Relaxed structures: InAs/In0.5Al0.5As on InAs0.5P0.5(001)

Each layer is strained to the substrate's lattice, and an alloy is one quasirandom cell.

Bulk In0.5Al0.5As, strained in its (001) plane (In0.5Al0.5As), relaxed in r2SCAN+rVV10:
{"group": "C2", "cell": {"a": 11.972, "b": 11.972, "c": 11.482, "beta": 90.0}, "sites": [["Al", "4c", 0.1211, 0.6249, 0.8703], ["Al", "4c", 0.1214, 0.625, 0.3797], ["Al", "4c", 0.1249, 0.8712, 0.6212], ["Al", "4c", 0.125, 0.3788, 0.6196], ["As", "2a", 0, 0.2498, 0], ["As", "2a", 0, 0.7366, 0], ["As", "2b", 0, 0.2625, 0.5], ["As", "2b", 0, 0.7499, 0.5], ["As", "4c", 0.0064, 0.9938, 0.7399], ["As", "4c", 0.0065, 0.5067, 0.7398], ["As", "4c", 0.237, 0.7505, 0.7498], ["As", "4c", 0.2434, 0.4933, 0.4903], ["As", "4c", 0.2436, 0.5062, 0.9899], ["As", "4c", 0.25, 0.2501, 0.7298], ["In", "4c", 0.1249, 0.3793, 0.1296], ["In", "4c", 0.1249, 0.8707, 0.1299], ["In", "4c", 0.1293, 0.125, 0.3796], ["In", "4c", 0.1296, 0.125, 0.8703]]}

A superlattice of the two layers (12 Al, 48 As and 36 In atoms), relaxed in r2SCAN:
96
Lattice="8.4655 0 0 0 8.4655 0 0 0 35.8255" pbc="T T T"
In 4.248 4.256 0.838
In 8.446 4.255 0.79
In 4.25 8.442 0.796
In 8.448 8.443 0.788
As 2.102 4.253 2.341
As 2.114 8.444 2.326
As 6.361 4.236 2.38
As 6.352 8.461 2.364
In 2.113 2.112 3.869
In 6.353 2.112 3.913
In 2.112 6.352 3.911
In 6.354 6.353 3.921
As 0.012 2.114 5.449
As 4.221 2.115 5.442
As 4.23 6.349 5.459
As 0.003 6.351 5.467
In 0.004 0.004 7.007
In 4.23 0.004 7.003
In 0.004 4.228 7.007
In 4.23 4.228 7.004
As 2.116 0.001 8.556
As 6.35 0.002 8.551
As 2.117 4.232 8.56
As 6.349 4.231 8.556
In 2.114 2.113 10.107
In 6.352 2.113 10.106
In 2.114 6.352 10.107
In 6.352 6.352 10.107
As 4.233 2.105 11.648
As 0.001 2.114 11.662
As 0.002 6.352 11.666
As 4.231 6.36 11.654
In 0.004 0.003 13.223
In 4.229 0.003 13.22
In 0.004 4.23 13.213
In 4.228 4.229 13.178
As 2.135 4.22 14.749
As 6.331 4.229 14.732
As 2.118 0.014 14.785
As 6.348 0.003 14.768
In 2.139 2.133 16.344
In 6.328 2.132 16.302
In 2.138 6.335 16.295
In 6.328 6.333 16.291
As 8.446 2.209 17.849
As 8.464 6.255 17.809
As 4.256 2.113 17.929
As 4.235 6.353 17.89
Al 4.248 4.249 19.219
Al 8.446 4.249 19.223
Al 4.25 8.449 19.237
In 8.443 8.449 19.268
As 2.118 4.234 20.503
As 2.234 0.002 20.633
As 6.343 4.327 20.584
As 6.225 8.374 20.713
In 2.16 2.16 22.119
In 6.311 2.156 22.114
In 2.157 6.309 22.116
Al 6.313 6.312 22.081
As 8.35 6.345 23.471
As 0.001 2.114 23.599
As 4.356 6.232 23.593
As 4.237 2.223 23.723
Al 4.268 4.267 25.087
In 8.424 4.27 25.083
In 4.272 8.424 25.088
In 8.422 8.423 25.084
As 2.223 4.349 26.464
As 6.234 4.235 26.585
As 2.114 8.358 26.583
As 6.348 0.001 26.703
Al 2.152 6.315 27.944
In 2.156 2.156 27.954
Al 6.316 2.152 27.965
Al 6.317 6.317 27.955
As 0.001 6.227 29.214
As 8.359 2.232 29.332
As 4.235 6.345 29.34
As 4.348 2.119 29.457
Al 4.265 4.267 30.732
Al 8.431 4.269 30.716
Al 4.267 8.43 30.731
In 8.427 8.426 30.688
As 2.112 4.238 31.984
As 2.207 0 32.064
As 6.351 4.353 32.111
As 6.254 8.351 32.191
In 2.133 2.141 33.575
In 6.333 2.139 33.581
In 2.132 6.33 33.583
Al 6.334 6.332 33.612
As 8.371 6.348 35.015
As 0.003 2.117 35.098
As 4.231 2.135 35.137
As 4.328 6.327 35.052
